Relaxed point defects in Ag2HgSiSeS3 (Cm)

Each is one defect in a periodic cell, named by the atoms that it adds and removes. Nearby atoms may have rearranged, and its site needn't be the most stable one. Unless it was free, the lattice is the bulk crystal's, which may come from another functional.

One interstitial H atom (Ag12HHg6S18Se6Si6, charge +1), loosely relaxed in r2SCAN:
49
Lattice="8.0007 -3.9468 -5.8013 -8.0823 3.9468 -5.8618 8.0415 7.8936 0.0302" pbc="T T T"
H 0.903 2.32 -10.583
S 6.067 6.176 -10.133
S 2.111 2.207 -9.935
Hg 5.858 3.943 -8.772
Si 1.91 4.066 -8.762
Si 5.945 7.857 -8.832
Hg 1.785 -0.408 -8.515
S 4.175 7.882 -7.661
S 4.177 -0.03 -7.589
S 8.202 3.909 -7.595
S 0.151 3.986 -7.596
Se 7.639 0.069 -7.366
Se -4.456 3.881 -7.361
Se -0.394 7.842 -7.383
Se 11.662 3.946 -7.301
Se 3.661 3.967 -7.316
Se 7.614 7.872 -7.237
Ag 7.365 -2.318 -6.374
Ag -4.007 6.075 -5.929
Ag 4.364 -1.793 -5.789
Ag 4.083 1.756 -5.831
Ag 12.185 1.783 -5.779
Ag 0.102 2.221 -5.837
Ag 8.218 5.641 -5.771
Ag 0.054 5.722 -5.763
Ag 4.121 6.191 -5.811
Ag 4.171 9.57 -5.823
Ag 0.126 9.975 -5.81
Ag 8.136 2.222 -5.732
S -2.055 5.655 -4.352
S 10.219 6.185 -4.363
S 2.042 1.692 -4.317
S 10.117 1.725 -4.274
S -1.956 2.225 -4.326
S 6.038 2.233 -4.314
S 6.093 5.61 -4.344
S 2.06 6.131 -4.316
S 2.088 9.508 -4.336
S 6.233 -2.208 -4.187
Si 1.948 -0.036 -3.075
Si -2.112 3.946 -3.075
Si 5.948 3.937 -3.02
Hg 9.855 4.031 -2.968
Si 1.94 7.818 -3.023
Hg 5.796 7.825 -3.01
Hg 5.833 0.103 -2.866
Hg 1.882 3.901 -2.949
S 8.228 7.657 -1.873
S 4.224 3.963 -1.769

One interstitial H atom (Ag12HHg6S18Se6Si6, charge -1), loosely relaxed in r2SCAN:
49
Lattice="8.0007 -3.9468 -5.8013 -8.0823 3.9468 -5.8618 8.0415 7.8936 0.0302" pbc="T T T"
S 5.917 6.709 -10.469
S 1.868 2.224 -10.048
Hg 5.586 3.912 -9.231
Si 5.901 8.124 -8.959
Si 1.862 3.931 -8.77
Hg 1.825 -0.077 -8.718
Hg -2.092 4.123 -8.449
S 4.209 -0.091 -7.654
S 4.2 7.952 -7.654
S 8.195 3.933 -7.609
Se 7.609 0.015 -7.443
Se 3.77 3.917 -7.444
S 0.285 4.057 -7.355
Se -0.359 7.9 -7.412
Se 7.594 7.863 -7.397
Se -4.442 3.987 -7.276
Se 11.667 3.867 -7.155
Ag 8.034 -2.1 -5.878
Ag 4.152 1.712 -5.87
Ag 4.143 6.124 -5.904
Ag 4.191 -1.781 -5.783
Ag 0.063 2.047 -5.84
Ag 8.09 2.205 -5.825
Ag 8.111 5.659 -5.813
Ag 4.196 9.661 -5.802
Ag 12.029 1.569 -5.686
Ag -4.12 6.25 -5.722
Ag 0.104 9.882 -5.628
Ag 0.038 6.026 -5.539
S -2.127 5.032 -4.737
H -1.252 7.818 -4.588
S 2.082 1.665 -4.314
S 6.059 2.2 -4.271
S 6.054 5.619 -4.295
S 2.147 6.198 -4.257
S 10.084 6.216 -4.319
S 2.131 9.545 -4.258
S 6.112 -1.866 -4.171
S 10 1.667 -4.225
S -1.918 1.816 -4.216
Si -2.109 3.668 -3.178
Si 1.966 -0.024 -2.992
Hg 1.844 3.909 -3.006
Si 5.959 3.917 -3.025
Hg 9.956 3.992 -2.945
Si 1.98 7.878 -2.912
Hg 5.934 7.652 -2.637
S 4.23 3.903 -1.782
S 0.302 -0.106 -1.659

One interstitial H atom (Ag12HHg6S18Se6Si6, atomic moments summing to 0.7 μB), relaxed in r2SCAN:
49
Lattice="8.0007 -3.9468 -5.8013 -8.0823 3.9468 -5.8618 8.0415 7.8936 0.0302" pbc="T T T"
S 2.035 2.236 -10.177
S 6.042 6.196 -10.051
Si 1.874 3.953 -8.922
Si 5.875 7.921 -8.8
Hg 1.733 0.071 -8.736
Hg 5.782 3.974 -8.674
S 0.057 3.959 -7.839
S 4.105 -0.008 -7.566
S 8.176 3.968 -7.568
S 4.137 7.889 -7.575
Se -4.445 3.911 -7.357
Se 7.585 0.007 -7.299
Se 3.534 3.974 -7.322
Se 11.63 3.964 -7.277
Se -0.458 7.758 -7.289
Se 7.598 8.027 -7.253
Ag 8.114 5.8 -5.853
Ag -3.916 6.153 -5.903
Ag 0.048 9.971 -5.852
Ag 8.138 -2.169 -5.795
Ag 4.028 -1.768 -5.763
Ag 12.237 1.742 -5.806
Ag 4.072 1.781 -5.817
Ag 8.164 2.185 -5.789
Ag 0.017 2.417 -5.792
Ag 0.025 5.485 -5.778
Ag 4.184 6.146 -5.758
Ag 4.045 9.64 -5.769
H 0.465 3.946 -4.886
S 6.04 -2.262 -4.316
S 2.03 1.588 -4.3
S 10.145 1.718 -4.322
S -2.052 2.22 -4.266
S 6.051 2.259 -4.33
S -2.056 5.676 -4.26
S 2.062 6.305 -4.325
S 1.993 9.692 -4.258
S 6.116 5.642 -4.232
S 10.029 6.089 -4.216
Hg 5.697 0.005 -3.088
Hg 1.72 3.957 -3.057
Si 1.893 -0.078 -2.994
Si -2.164 3.945 -2.996
Si 5.91 3.92 -2.985
Si 1.913 7.962 -3.009
Hg 9.819 3.869 -2.864
Hg 5.849 7.864 -2.856
S 4.136 3.954 -1.823
S 0.168 -0.037 -1.739
